Relaxed structures from a DFT study of an adlayer of C2H5 on Al/Sc-terminated Al3Sc(111)

They can include metastable forms and reference structures, such as a clean host or a free molecule. Learned potentials proposed many of the starting structures, and made any amorphous part.

A slab (Al48C8H20Sc16), relaxed in rev-vdW-DF2 with the first 32 atoms held:
92
Lattice="11.5808 0 0 -5.7904 10.0292 0 0 0 25" pbc="T T F"
Sc 0 0 6
Al 2.895 0 6
Sc 5.79 0 6
Al 8.686 0 6
Al -1.448 2.507 6
Al 1.448 2.507 6
Al 4.343 2.507 6
Al 7.238 2.507 6
Sc -2.895 5.015 6
Al 0 5.015 6
Sc 2.895 5.015 6
Al 5.79 5.015 6
Al -4.343 7.522 6
Al -1.448 7.522 6
Al 1.448 7.522 6
Al 4.343 7.522 6
Al 1.448 0.836 8.364
Al 4.343 0.836 8.364
Al 7.238 0.836 8.364
Al 10.133 0.836 8.364
Sc 0 3.343 8.364
Al 2.895 3.343 8.364
Sc 5.79 3.343 8.364
Al 8.686 3.343 8.364
Al -1.448 5.85 8.364
Al 1.448 5.85 8.364
Al 4.343 5.85 8.364
Al 7.238 5.85 8.364
Sc -2.895 8.358 8.364
Al 0 8.358 8.364
Sc 2.895 8.358 8.364
Al 5.79 8.358 8.364
Al 5.798 1.614 10.749
Sc 8.709 1.628 10.715
Al -0.022 1.679 10.728
Sc 2.878 1.723 10.726
Al -1.473 4.201 10.745
Al 4.332 4.165 10.729
Sc 5.814 6.637 10.725
Al -2.916 6.698 10.711
Sc -0.024 6.733 10.727
Al 1.438 9.176 10.727
Al 7.174 4.106 10.805
Al 1.364 4.173 10.824
Al 2.905 6.638 10.759
Al 4.289 9.123 10.832
Al -4.387 9.227 10.758
Al -1.538 9.182 10.834
Al 2.783 0.092 13.124
Al 7.272 2.385 13.096
Al 4.486 2.501 13.053
Al -1.417 2.661 13.087
Al -0.133 5.105 13.134
Sc 8.579 5.051 13.087
Al 4.372 7.389 13.125
Al 1.587 7.507 13.052
Al -4.292 7.66 13.055
Sc 11.471 0.033 13.217
Al 1.376 2.541 13.242
Sc 2.857 4.913 13.209
Sc -0.037 9.927 13.212
Al 2.883 9.962 13.239
Al 5.773 4.949 13.31
Al -1.527 7.539 13.291
C 9.653 0.114 15.141
C 2.036 3.299 15.139
C 6.888 5.143 15.119
H 7.991 5.345 15.183
C -0.845 8.338 15.161
H 0.13 0.909 15.332
H 3.642 4.835 15.304
H 0.854 9.751 15.315
H 5.015 0.501 15.41
H 5.805 9.135 15.423
H 9.176 1.049 15.487
H 2.656 2.448 15.474
H 1.962 5.471 15.491
H 6.457 6.095 15.484
H -0.259 7.468 15.506
H 1.03 3.173 15.581
H -1.851 8.259 15.611
H 3.301 9.297 15.578
C 11.079 0.057 15.685
C 2.616 4.599 15.694
C -0.195 9.618 15.68
H 7.053 3.078 15.844
C 6.579 4.031 16.134
H 5.497 3.839 16.211
H 11.125 0.122 16.783
H 2.763 4.568 16.785
H -0.104 9.642 16.777
H 6.945 4.292 17.141

A slab (Al48C12H30Sc16), relaxed in rev-vdW-DF2 with the first 32 atoms held:
106
Lattice="11.5808 0 0 -5.7904 10.0292 0 0 0 25" pbc="T T F"
Sc 0 0 6
Al 2.895 0 6
Sc 5.79 0 6
Al 8.686 0 6
Al -1.448 2.507 6
Al 1.448 2.507 6
Al 4.343 2.507 6
Al 7.238 2.507 6
Sc -2.895 5.015 6
Al 0 5.015 6
Sc 2.895 5.015 6
Al 5.79 5.015 6
Al -4.343 7.522 6
Al -1.448 7.522 6
Al 1.448 7.522 6
Al 4.343 7.522 6
Al 1.448 0.836 8.364
Al 4.343 0.836 8.364
Al 7.238 0.836 8.364
Al 10.133 0.836 8.364
Sc 0 3.343 8.364
Al 2.895 3.343 8.364
Sc 5.79 3.343 8.364
Al 8.686 3.343 8.364
Al -1.448 5.85 8.364
Al 1.448 5.85 8.364
Al 4.343 5.85 8.364
Al 7.238 5.85 8.364
Sc -2.895 8.358 8.364
Al 0 8.358 8.364
Sc 2.895 8.358 8.364
Al 5.79 8.358 8.364
Al -0.026 1.616 10.738
Sc 8.675 1.613 10.669
Al 5.793 1.654 10.702
Al 4.334 4.197 10.718
Sc -0.011 6.629 10.684
Al -2.89 6.668 10.695
Al -4.353 9.214 10.707
Sc 2.899 1.678 10.816
Al -1.45 4.134 10.805
Al 1.407 4.112 10.819
Al 7.219 4.182 10.756
Al 2.868 6.633 10.752
Sc 5.788 6.697 10.824
Al 1.44 9.148 10.808
Al 4.301 9.134 10.788
Al -1.48 9.182 10.79
Al 7.264 2.588 12.933
Al 4.529 2.635 12.974
Al -1.439 7.559 12.979
Al -4.146 7.664 12.966
Al 10.121 2.443 13.059
Al 1.452 7.474 13.093
Sc 5.777 0.041 13.183
Al 8.581 0.015 13.238
Sc 2.873 4.962 13.198
Sc -2.918 5.067 13.174
Sc 5.745 9.979 13.158
Al 1.407 2.525 13.273
Al -0.083 5.074 13.251
Al 4.278 7.588 13.264
Al 2.878 0.065 13.389
Al 5.808 5.051 13.354
C 7.536 0.353 15.09
H 6.574 0.915 15.133
C -1.022 4.953 15.141
C 5.193 8.423 15.099
C 3.969 0.051 15.203
H 0.239 0.485 15.244
C 2.145 3.297 15.151
H -2.074 4.576 15.186
C 6.777 5.165 15.22
H -0.88 9.481 15.201
H 3.718 4.842 15.318
H 7.786 5.631 15.311
H 6.093 7.838 15.336
H 8.236 1.145 15.418
H 2.034 5.487 15.424
H 4.256 1.063 15.539
H 2.831 2.49 15.451
H -0.493 4.06 15.52
H 6.136 5.963 15.635
H 4.358 7.896 15.6
H 1.185 3.093 15.658
C 2.683 4.624 15.687
H -1.358 7.018 15.803
H 1.036 8.441 15.837
C 5.322 9.798 15.754
H 10.154 0.29 15.851
H 7.454 3.191 15.882
H -3.116 8.472 15.966
H 5.717 3.447 16.072
C 6.698 3.946 16.145
C -0.865 6.097 16.148
C 1.698 9.267 16.143
H 0.196 6.343 16.31
H 2.69 8.823 16.311
C -2.695 9.438 16.294
H 2.251 0.067 16.543
H 2.783 4.64 16.784
H 5.772 9.714 16.758
H -1.296 5.838 17.132
H 1.333 9.643 17.115
H 6.857 4.22 17.203
H -2.128 9.258 17.224

A slab (Al48C12H30Sc16), relaxed in rev-vdW-DF2 with the first 32 atoms held:
106
Lattice="11.5808 0 0 -5.7904 10.0292 0 0 0 25" pbc="T T F"
Sc 0 0 6
Al 2.895 0 6
Sc 5.79 0 6
Al 8.686 0 6
Al -1.448 2.507 6
Al 1.448 2.507 6
Al 4.343 2.507 6
Al 7.238 2.507 6
Sc -2.895 5.015 6
Al 0 5.015 6
Sc 2.895 5.015 6
Al 5.79 5.015 6
Al -4.343 7.522 6
Al -1.448 7.522 6
Al 1.448 7.522 6
Al 4.343 7.522 6
Al 1.448 0.836 8.364
Al 4.343 0.836 8.364
Al 7.238 0.836 8.364
Al 10.133 0.836 8.364
Sc 0 3.343 8.364
Al 2.895 3.343 8.364
Sc 5.79 3.343 8.364
Al 8.686 3.343 8.364
Al -1.448 5.85 8.364
Al 1.448 5.85 8.364
Al 4.343 5.85 8.364
Al 7.238 5.85 8.364
Sc -2.895 8.358 8.364
Al 0 8.358 8.364
Sc 2.895 8.358 8.364
Al 5.79 8.358 8.364
Al -0.036 1.623 10.738
Al 5.785 1.647 10.695
Sc 8.645 1.617 10.678
Al 1.448 4.135 10.727
Sc 0.012 6.613 10.708
Al 2.895 6.634 10.742
Al -2.858 6.663 10.7
Al -4.347 9.221 10.691
Sc 2.914 1.677 10.833
Al -1.424 4.119 10.82
Al 4.381 4.171 10.776
Al 7.248 4.207 10.761
Sc 5.803 6.715 10.794
Al 1.445 9.136 10.807
Al -1.465 9.179 10.793
Al 4.302 9.152 10.779
Al 7.178 2.607 12.936
Al -4.131 7.682 12.927
Al -1.39 7.571 13.005
Al 10.047 2.448 13.079
Al 1.253 2.516 13.051
Sc 2.935 4.979 13.139
Al 1.467 7.477 13.096
Sc 5.73 9.973 13.139
Al 8.571 0.014 13.247
Sc 5.77 0.068 13.178
Al 4.43 2.683 13.203
Sc -2.868 5.075 13.204
Al 0.009 4.955 13.347
Al 5.892 5.123 13.279
Al 4.298 7.585 13.252
Al 2.875 0.051 13.407
C 7.537 0.334 15.103
H 6.59 0.927 15.134
C 3.48 3.442 15.067
C 6.96 5.262 15.14
C 5.197 8.419 15.093
H 0.331 0.454 15.21
C -0.875 5.132 15.234
H 2.531 5.502 15.189
H 7.816 5.972 15.222
H 2.643 2.762 15.295
H 6.067 7.792 15.329
C -2.026 10.024 15.295
H 4.867 0.116 15.375
H -1.954 5.366 15.357
H 8.249 1.105 15.454
H 4.363 2.997 15.562
H 6.152 5.875 15.574
H -0.389 6.06 15.593
H 4.338 7.944 15.603
H 8.069 3.459 15.733
C 3.219 4.792 15.738
H -2.013 7.877 15.747
C 5.401 9.792 15.739
H 3.379 0.913 15.77
H 0.924 8.464 15.84
H 10.254 0.319 15.863
H -1.049 3.041 15.872
H 4.144 5.347 15.941
H 6.34 3.371 16.055
C 7.202 4.057 16.057
C 1.652 9.236 16.139
H 0.535 3.753 16.194
C -0.545 3.971 16.183
H -3.503 8.701 16.229
C -2.41 8.818 16.162
H 2.616 8.724 16.272
H 2.683 4.663 16.694
H 5.877 9.697 16.73
H 7.387 4.367 17.101
H 1.34 9.62 17.127
H -0.856 4.189 17.22
H -2.02 8.914 17.191

A slab (Al48C12H30Sc16), relaxed in rev-vdW-DF2 with the first 32 atoms held:
106
Lattice="11.5808 0 0 -5.7904 10.0292 0 0 0 25" pbc="T T F"
Sc 0 0 6
Al 2.895 0 6
Sc 5.79 0 6
Al 8.686 0 6
Al -1.448 2.507 6
Al 1.448 2.507 6
Al 4.343 2.507 6
Al 7.238 2.507 6
Sc -2.895 5.015 6
Al 0 5.015 6
Sc 2.895 5.015 6
Al 5.79 5.015 6
Al -4.343 7.522 6
Al -1.448 7.522 6
Al 1.448 7.522 6
Al 4.343 7.522 6
Al 1.448 0.836 8.364
Al 4.343 0.836 8.364
Al 7.238 0.836 8.364
Al 10.133 0.836 8.364
Sc 0 3.343 8.364
Al 2.895 3.343 8.364
Sc 5.79 3.343 8.364
Al 8.686 3.343 8.364
Al -1.448 5.85 8.364
Al 1.448 5.85 8.364
Al 4.343 5.85 8.364
Al 7.238 5.85 8.364
Sc -2.895 8.358 8.364
Al 0 8.358 8.364
Sc 2.895 8.358 8.364
Al 5.79 8.358 8.364
Sc 2.939 1.708 10.676
Al -1.463 4.18 10.723
Al 1.462 4.188 10.698
Al 7.271 4.231 10.748
Sc 5.834 6.723 10.677
Al -1.415 9.245 10.748
Al 1.433 9.194 10.723
Al 4.357 9.203 10.698
Al -0.011 1.686 10.755
Al 5.824 1.738 10.793
Sc 8.679 1.672 10.83
Al 4.379 4.203 10.805
Sc -0.006 6.687 10.83
Al 2.884 6.7 10.756
Al -2.862 6.752 10.793
Al -4.307 9.217 10.804
Al 1.381 2.446 12.936
Al 4.276 7.461 12.937
Al -0.014 4.794 12.99
Al 2.881 9.809 12.99
Al 2.929 0.037 13.084
Al 5.824 5.053 13.086
Sc 5.813 0.072 13.167
Sc 2.837 5.001 13.167
Sc -2.872 5.087 13.167
Al 7.167 7.604 13.249
Sc 5.733 10.016 13.166
Al 4.271 2.59 13.25
Al 7.153 2.55 13.274
Al -1.533 7.565 13.274
Al 10.069 2.502 13.428
Al 1.384 7.516 13.428
C 6.885 1.383 15.114
C 3.458 3.319 15.099
H 2.498 3.888 15.111
C -1.801 6.393 15.113
C 6.357 8.338 15.099
H 5.395 8.904 15.111
H -0.219 0.836 15.262
C -0.957 1.669 15.265
H 8.528 4.521 15.259
H 2.672 5.847 15.264
C 1.938 6.684 15.266
H -0.141 9.532 15.261
H 7.873 0.972 15.365
H 3.091 2.33 15.439
H -0.815 5.977 15.363
H 5.993 7.349 15.441
H 6.838 2.37 15.611
H -1.842 7.381 15.61
H 9.723 1.231 15.727
H 1.035 6.251 15.729
C 5.807 0.506 15.753
H 4.827 0.998 15.803
H 0.505 3.227 15.768
H 4.82 4.881 15.836
C -2.883 5.522 15.754
H 7.722 6.022 15.81
H 3.405 8.239 15.764
H -3.867 9.907 15.829
C -0.363 2.719 16.217
C 4.382 3.924 16.166
C 2.538 7.733 16.217
C -4.299 8.948 16.162
H 5.222 3.256 16.404
H -3.454 8.284 16.396
H -1.101 3.496 16.46
H 1.802 8.512 16.462
H 6.09 0.209 16.777
H -2.598 5.219 16.775
H 3.837 4.116 17.108
H -4.84 9.138 17.105
H -0.028 2.268 17.168
H 2.874 7.281 17.167

A slab (Al48C12H30Sc16), relaxed in rev-vdW-DF2 with the first 32 atoms held:
106
Lattice="11.5808 0 0 -5.7904 10.0292 0 0 0 25" pbc="T T F"
Sc 0 0 6
Al 2.895 0 6
Sc 5.79 0 6
Al 8.686 0 6
Al -1.448 2.507 6
Al 1.448 2.507 6
Al 4.343 2.507 6
Al 7.238 2.507 6
Sc -2.895 5.015 6
Al 0 5.015 6
Sc 2.895 5.015 6
Al 5.79 5.015 6
Al -4.343 7.522 6
Al -1.448 7.522 6
Al 1.448 7.522 6
Al 4.343 7.522 6
Al 1.448 0.836 8.364
Al 4.343 0.836 8.364
Al 7.238 0.836 8.364
Al 10.133 0.836 8.364
Sc 0 3.343 8.364
Al 2.895 3.343 8.364
Sc 5.79 3.343 8.364
Al 8.686 3.343 8.364
Al -1.448 5.85 8.364
Al 1.448 5.85 8.364
Al 4.343 5.85 8.364
Al 7.238 5.85 8.364
Sc -2.895 8.358 8.364
Al 0 8.358 8.364
Sc 2.895 8.358 8.364
Al 5.79 8.358 8.364
Sc 2.939 1.707 10.676
Al -1.462 4.179 10.723
Al 1.462 4.187 10.697
Al 7.271 4.23 10.748
Sc 5.834 6.721 10.676
Al -1.415 9.244 10.748
Al 1.433 9.193 10.723
Al 4.358 9.201 10.697
Al -0.011 1.685 10.755
Al 5.824 1.736 10.793
Sc 8.68 1.671 10.83
Al 4.379 4.201 10.805
Sc -0.006 6.686 10.83
Al 2.884 6.699 10.755
Al -2.862 6.751 10.793
Al -4.306 9.216 10.805
Al 1.381 2.445 12.935
Al 4.277 7.459 12.935
Al -0.014 4.793 12.99
Al 2.882 9.807 12.989
Al 2.929 0.035 13.085
Al 5.824 5.05 13.085
Sc 5.814 0.069 13.167
Sc 2.838 4.999 13.167
Sc -2.872 5.084 13.167
Sc 5.734 10.014 13.166
Al 7.154 2.548 13.274
Al 4.272 2.587 13.25
Al -1.532 7.562 13.274
Al 7.167 7.602 13.25
Al 10.071 2.499 13.428
Al 1.385 7.514 13.428
C 6.886 1.38 15.114
C 3.459 3.314 15.099
H 2.499 3.885 15.11
C -1.801 6.395 15.114
C 6.355 8.328 15.099
H 5.397 8.901 15.109
H -0.209 0.832 15.258
C -0.951 1.662 15.263
H 8.552 4.509 15.26
H 2.679 5.844 15.261
C 1.943 6.679 15.264
H -0.133 9.525 15.26
H 7.875 0.973 15.366
H 3.089 2.326 15.438
H -0.812 5.988 15.366
H 5.983 7.341 15.438
H 6.836 2.368 15.611
H -1.852 7.383 15.61
H 9.731 1.219 15.726
H 1.042 6.243 15.727
C 5.811 0.5 15.752
H 4.829 0.988 15.8
H 0.505 3.226 15.766
H 4.83 4.868 15.836
C -2.877 5.515 15.751
H 7.722 6.002 15.798
H 3.409 8.234 15.764
H -3.848 9.877 15.835
C -0.359 2.712 16.217
C 4.382 3.916 16.168
C 2.542 7.727 16.216
C -4.303 8.929 16.169
H 5.215 3.242 16.413
H -3.474 8.251 16.419
H -1.101 3.484 16.466
H 1.805 8.505 16.463
H 6.092 0.205 16.777
H -2.595 5.22 16.777
H 3.835 4.117 17.106
H -4.852 9.137 17.104
H -0.018 2.259 17.165
H 2.879 7.274 17.165

A slab (Al48C14H35Sc16), relaxed in rev-vdW-DF2 with the first 32 atoms held:
113
Lattice="11.5808 0 0 -5.7904 10.0292 0 0 0 25" pbc="T T F"
Sc 0 0 6
Al 2.895 0 6
Sc 5.79 0 6
Al 8.686 0 6
Al -1.448 2.507 6
Al 1.448 2.507 6
Al 4.343 2.507 6
Al 7.238 2.507 6
Sc -2.895 5.015 6
Al 0 5.015 6
Sc 2.895 5.015 6
Al 5.79 5.015 6
Al -4.343 7.522 6
Al -1.448 7.522 6
Al 1.448 7.522 6
Al 4.343 7.522 6
Al 1.448 0.836 8.364
Al 4.343 0.836 8.364
Al 7.238 0.836 8.364
Al 10.133 0.836 8.364
Sc 0 3.343 8.364
Al 2.895 3.343 8.364
Sc 5.79 3.343 8.364
Al 8.686 3.343 8.364
Al -1.448 5.85 8.364
Al 1.448 5.85 8.364
Al 4.343 5.85 8.364
Al 7.238 5.85 8.364
Sc -2.895 8.358 8.364
Al 0 8.358 8.364
Sc 2.895 8.358 8.364
Al 5.79 8.358 8.364
Al 0.022 1.647 10.738
Al 5.83 1.663 10.703
Al 1.43 4.143 10.749
Al -1.488 4.158 10.72
Al 4.341 4.184 10.714
Al -2.901 6.691 10.725
Sc -0.04 6.668 10.664
Al 2.864 6.656 10.726
Al -4.336 9.209 10.738
Al 4.324 9.178 10.731
Sc 8.732 1.648 10.813
Sc 2.914 1.683 10.785
Al 7.222 4.183 10.757
Sc 5.785 6.692 10.797
Al -1.458 9.207 10.813
Al 1.477 9.168 10.804
Al -0.058 4.917 12.883
Al 4.515 2.604 12.975
Al 7.213 2.566 12.961
Al 1.385 7.479 13.05
Al 4.142 7.528 13.036
Sc 8.625 5.094 13.125
Al -4.322 7.7 13.056
Sc -5.766 10.006 13.127
Sc 5.835 0.013 13.169
Sc 2.832 4.949 13.166
Al -1.409 7.457 13.175
Al 2.985 0.118 13.275
Al 1.41 2.522 13.264
Al 5.756 5.048 13.315
Al 2.91 9.973 13.348
Al -1.4 2.507 13.641
C 6.393 8.371 14.961
C 1.994 3.475 15.116
H -2.115 5.536 15.125
C -1.76 6.588 15.079
H -0.831 9.285 15.053
C -1.789 9.867 15.114
C 7.706 0.161 15.179
H 11.215 0.352 15.21
C 6.598 5.037 15.231
H 2.235 5.679 15.229
H 5.541 7.712 15.194
H 6.61 0.331 15.273
H 3.78 4.758 15.287
H 7.684 5.244 15.301
H -4.313 7.884 15.43
H 8.11 1.131 15.516
H 2.511 2.606 15.542
H 0.972 3.482 15.527
H -2.58 7.155 15.548
H -2.447 9.068 15.495
C -1.682 3.068 15.639
C 2.709 4.734 15.597
H 0.279 6.031 15.639
H 6.599 2.884 15.687
H -1.092 3.995 15.717
H 6.16 5.94 15.687
C -5.396 9.693 15.682
H 1.321 0.241 15.797
H 8.847 3.378 15.756
H 1.979 8.102 15.847
H 4.554 1.836 15.851
C -0.568 6.606 16.043
C 6.312 3.844 16.147
C 4.145 0.887 16.222
H -0.21 7.629 16.225
C 2.308 9.097 16.184
H 3.401 9.044 16.303
H 5.244 3.772 16.394
H 3.175 1.103 16.697
H 2.717 4.844 16.693
H 5.751 9.539 16.683
C 10.276 2.194 16.842
H 9.757 1.226 16.85
H -0.223 1.992 16.871
H 4.816 0.534 17.026
H -0.835 6.166 17.021
H 6.859 3.927 17.104
H 1.873 9.275 17.184
H -1.56 2.701 17.79

A slab (Al48C14H35Sc16), relaxed in rev-vdW-DF2 with the first 32 atoms held:
113
Lattice="11.5808 0 0 -5.7904 10.0292 0 0 0 25" pbc="T T F"
Sc 0 0 6
Al 2.895 0 6
Sc 5.79 0 6
Al 8.686 0 6
Al -1.448 2.507 6
Al 1.448 2.507 6
Al 4.343 2.507 6
Al 7.238 2.507 6
Sc -2.895 5.015 6
Al 0 5.015 6
Sc 2.895 5.015 6
Al 5.79 5.015 6
Al -4.343 7.522 6
Al -1.448 7.522 6
Al 1.448 7.522 6
Al 4.343 7.522 6
Al 1.448 0.836 8.364
Al 4.343 0.836 8.364
Al 7.238 0.836 8.364
Al 10.133 0.836 8.364
Sc 0 3.343 8.364
Al 2.895 3.343 8.364
Sc 5.79 3.343 8.364
Al 8.686 3.343 8.364
Al -1.448 5.85 8.364
Al 1.448 5.85 8.364
Al 4.343 5.85 8.364
Al 7.238 5.85 8.364
Sc -2.895 8.358 8.364
Al 0 8.358 8.364
Sc 2.895 8.358 8.364
Al 5.79 8.358 8.364
Al 0.023 1.647 10.738
Al 5.831 1.662 10.704
Al 1.43 4.143 10.748
Al -1.488 4.158 10.72
Al 4.341 4.184 10.714
Al -2.901 6.691 10.726
Sc -0.04 6.668 10.664
Al 2.864 6.655 10.727
Al -4.336 9.21 10.738
Al 4.325 9.178 10.731
Sc 8.732 1.648 10.813
Sc 2.914 1.684 10.786
Al 7.222 4.183 10.759
Sc 5.785 6.692 10.797
Al -1.458 9.207 10.814
Al 1.478 9.168 10.805
Al -0.058 4.915 12.883
Al 4.517 2.605 12.975
Al 7.216 2.565 12.964
Al 1.386 7.478 13.05
Al 4.143 7.527 13.036
Sc 8.624 5.095 13.128
Al -4.319 7.702 13.056
Sc -5.767 10.006 13.127
Sc 5.834 0.013 13.17
Sc 2.833 4.949 13.167
Al -1.408 7.457 13.177
Al 2.984 0.121 13.277
Al 1.409 2.523 13.265
Al 5.757 5.05 13.317
Al 2.911 9.973 13.35
Al -1.399 2.508 13.65
C 6.392 8.372 14.962
C 2.001 3.472 15.116
H -2.111 5.534 15.126
C -1.758 6.586 15.08
H -0.834 9.284 15.054
C -1.791 9.866 15.116
C 7.712 0.156 15.182
H 11.212 0.353 15.21
C 6.602 5.041 15.231
H 2.228 5.678 15.23
H 5.542 7.71 15.194
H 6.614 0.319 15.275
H 3.779 4.767 15.281
H 7.69 5.234 15.298
H -4.313 7.888 15.432
H 8.11 1.127 15.522
H 2.527 2.606 15.538
H 0.981 3.471 15.533
H -2.579 7.151 15.549
H -2.45 9.067 15.494
C -1.674 3.069 15.649
C 2.709 4.735 15.595
H 0.277 6.022 15.644
H 6.591 2.89 15.7
H -1.084 3.997 15.723
H 6.176 5.95 15.686
C -5.4 9.693 15.683
H 1.316 0.241 15.802
H 8.855 3.38 15.768
H 1.995 8.095 15.844
H 4.566 1.828 15.865
C -0.566 6.604 16.044
C 4.144 0.881 16.229
C 6.307 3.854 16.153
H -0.202 7.626 16.222
C 2.318 9.091 16.184
H 3.412 9.044 16.303
H 5.237 3.787 16.396
H 3.173 1.104 16.699
H 2.723 4.845 16.691
H 5.743 9.537 16.683
H 9.768 1.23 16.866
H -0.211 1.995 16.88
C 10.289 2.199 16.853
H 4.806 0.517 17.036
H -0.836 6.172 17.025
H 6.85 3.941 17.111
H 1.882 9.264 17.185
H -1.544 2.709 17.8

A slab (Al48C14H35Sc16), relaxed in rev-vdW-DF2 with the first 32 atoms held:
113
Lattice="11.5808 0 0 -5.7904 10.0292 0 0 0 25" pbc="T T F"
Sc 0 0 6
Al 2.895 0 6
Sc 5.79 0 6
Al 8.686 0 6
Al -1.448 2.507 6
Al 1.448 2.507 6
Al 4.343 2.507 6
Al 7.238 2.507 6
Sc -2.895 5.015 6
Al 0 5.015 6
Sc 2.895 5.015 6
Al 5.79 5.015 6
Al -4.343 7.522 6
Al -1.448 7.522 6
Al 1.448 7.522 6
Al 4.343 7.522 6
Al 1.448 0.836 8.364
Al 4.343 0.836 8.364
Al 7.238 0.836 8.364
Al 10.133 0.836 8.364
Sc 0 3.343 8.364
Al 2.895 3.343 8.364
Sc 5.79 3.343 8.364
Al 8.686 3.343 8.364
Al -1.448 5.85 8.364
Al 1.448 5.85 8.364
Al 4.343 5.85 8.364
Al 7.238 5.85 8.364
Sc -2.895 8.358 8.364
Al 0 8.358 8.364
Sc 2.895 8.358 8.364
Al 5.79 8.358 8.364
Al 0.018 1.629 10.701
Al 5.827 1.649 10.683
Al 1.443 4.166 10.699
Sc -0.019 6.659 10.675
Al 2.887 6.667 10.716
Al -4.322 9.197 10.726
Al 4.327 9.183 10.714
Sc 8.698 1.642 10.831
Sc 2.934 1.688 10.757
Al -1.436 4.119 10.803
Al 4.374 4.188 10.751
Al 7.251 4.208 10.792
Al -2.87 6.663 10.76
Sc 5.801 6.712 10.768
Al -1.455 9.206 10.817
Al 1.471 9.154 10.799
Al 1.317 2.463 12.994
Al 7.105 2.545 12.963
Al 0.087 4.941 12.967
Al 4.158 7.539 13.019
Al 4.386 2.716 13.087
Sc 2.894 4.993 13.107
Al 1.394 7.509 13.073
Al -4.308 7.704 13.062
Sc 5.791 9.991 13.107
Sc 5.789 0.044 13.167
Al 2.962 0.108 13.245
Sc -2.872 5.043 13.245
Al -1.395 7.453 13.152
Al 5.836 5.209 13.329
Al -1.435 2.485 13.358
Al 2.876 9.966 13.395
C 6.337 8.352 14.943
C 3.432 3.391 14.987
C 4.195 0.147 15.051
H 4.886 1.023 15.075
H 2.183 5.252 15.148
C -1.886 6.83 15.088
H -0.938 9.272 15.078
H 10.765 0.049 15.174
H 2.65 2.642 15.191
H 7.644 4.322 15.209
C 6.625 4.76 15.246
H -2.686 6.071 15.24
H 5.577 7.594 15.188
C -1.747 3.217 15.284
C 2.106 10.028 15.335
H 6.814 0.209 15.445
H 0.923 0.425 15.438
H 6.035 3.834 15.362
H -2.009 4.29 15.354
H -2.413 7.74 15.414
H -4.318 8.018 15.438
H 4.331 3.022 15.514
C 5.944 9.675 15.58
H 8.958 2.694 15.704
C 3.033 4.709 15.653
H 3.871 5.413 15.731
H -0.081 5.753 15.741
H 8.369 0.9 15.762
H 0.391 3.401 15.755
H 2.002 7.886 15.795
C -0.756 6.551 16.087
C -0.54 3.033 16.217
H -0.138 7.45 16.231
C 2.447 8.809 16.202
H 3.532 8.631 16.252
C 3.467 0.168 16.401
H 2.847 1.069 16.517
H -0.388 1.974 16.462
H -2.983 9.328 16.535
C 6.536 5.55 16.562
H 7.3 6.336 16.64
H 2.626 4.549 16.666
H 5.561 6.039 16.704
H 5.754 9.597 16.663
H -1.146 6.254 17.077
H 4.189 0.159 17.237
H -0.675 3.575 17.17
H 2.083 8.925 17.239
H 6.686 4.874 17.422

A slab (Al48C14H35Sc16), relaxed in rev-vdW-DF2 with the first 32 atoms held:
113
Lattice="11.5808 0 0 -5.7904 10.0292 0 0 0 25" pbc="T T F"
Sc 0 0 6
Al 2.895 0 6
Sc 5.79 0 6
Al 8.686 0 6
Al -1.448 2.507 6
Al 1.448 2.507 6
Al 4.343 2.507 6
Al 7.238 2.507 6
Sc -2.895 5.015 6
Al 0 5.015 6
Sc 2.895 5.015 6
Al 5.79 5.015 6
Al -4.343 7.522 6
Al -1.448 7.522 6
Al 1.448 7.522 6
Al 4.343 7.522 6
Al 1.448 0.836 8.364
Al 4.343 0.836 8.364
Al 7.238 0.836 8.364
Al 10.133 0.836 8.364
Sc 0 3.343 8.364
Al 2.895 3.343 8.364
Sc 5.79 3.343 8.364
Al 8.686 3.343 8.364
Al -1.448 5.85 8.364
Al 1.448 5.85 8.364
Al 4.343 5.85 8.364
Al 7.238 5.85 8.364
Sc -2.895 8.358 8.364
Al 0 8.358 8.364
Sc 2.895 8.358 8.364
Al 5.79 8.358 8.364
Al -0.017 1.604 10.717
Sc 2.874 1.6 10.696
Al 5.755 1.661 10.693
Al 7.264 4.21 10.666
Sc 0.048 6.645 10.658
Al 2.901 6.67 10.694
Al -4.347 9.16 10.71
Sc 8.678 1.693 10.793
Al -1.417 4.138 10.819
Al 1.435 4.126 10.782
Al 4.351 4.174 10.767
Al -2.862 6.663 10.807
Al -1.452 9.155 10.802
Al 1.451 9.21 10.767
Al 4.311 9.171 10.782
Sc 5.806 6.697 10.892
Al 4.284 2.538 12.943
Al 7.047 2.676 12.873
Al 1.368 2.386 13.008
Al -1.313 7.491 13.046
Al 1.505 7.599 12.98
Sc 2.85 5.019 13.141
Sc 5.747 9.948 13.122
Sc 5.778 0.074 13.191
Al 8.562 0.115 13.247
Sc 8.692 4.996 13.185
Al 0.052 5.089 13.166
Al 4.255 7.63 13.172
Al 5.679 4.962 13.306
Al -4.119 7.523 13.296
Al -2.915 9.997 13.336
Al -1.432 2.484 13.366
H 6.639 1.23 15.012
H 1.972 4.193 15.031
C 1.073 4.862 15.017
C 7.449 0.461 15.075
H 7.623 5.374 15.134
C 7.701 6.487 15.148
C 4.719 8.607 15.072
C 3.773 0.241 15.206
H 0.111 0.498 15.197
C 9.498 3.378 15.193
C 4.82 4.918 15.223
H 4.861 0.452 15.273
H 8.403 3.3 15.324
H -1.839 4.464 15.257
H 3.716 4.796 15.277
H 8.275 1.089 15.446
H 0.327 4.129 15.359
H 3.721 8.919 15.399
H 6.703 6.729 15.548
H 4.861 7.611 15.525
H 3.099 2.285 15.657
H 5.381 2.846 15.688
H 4.979 5.896 15.7
H -2.113 9.275 15.661
C 5.757 9.53 15.706
H -1.828 6.997 15.778
H 0.512 8.763 15.813
H -4.836 9.059 15.781
H 2.047 6.631 15.87
C 3.089 1.28 16.108
C 5.422 3.847 16.144
C 1.215 5.945 16.087
H 0.303 6.558 16.149
C -2.84 6.884 16.204
C 1.28 9.472 16.157
H 2.035 1.021 16.285
H -0.345 2.62 16.343
C -1.437 2.724 16.431
H 6.481 4.065 16.359
H 2.142 8.865 16.471
H 9.746 1.71 16.593
H -3.103 7.839 16.685
H 5.447 9.842 16.718
H -2.773 6.13 17.009
H 3.582 1.356 17.093
H 4.895 3.792 17.113
H 1.392 5.506 17.085
H 0.886 9.976 17.057
H -1.643 3.303 17.348
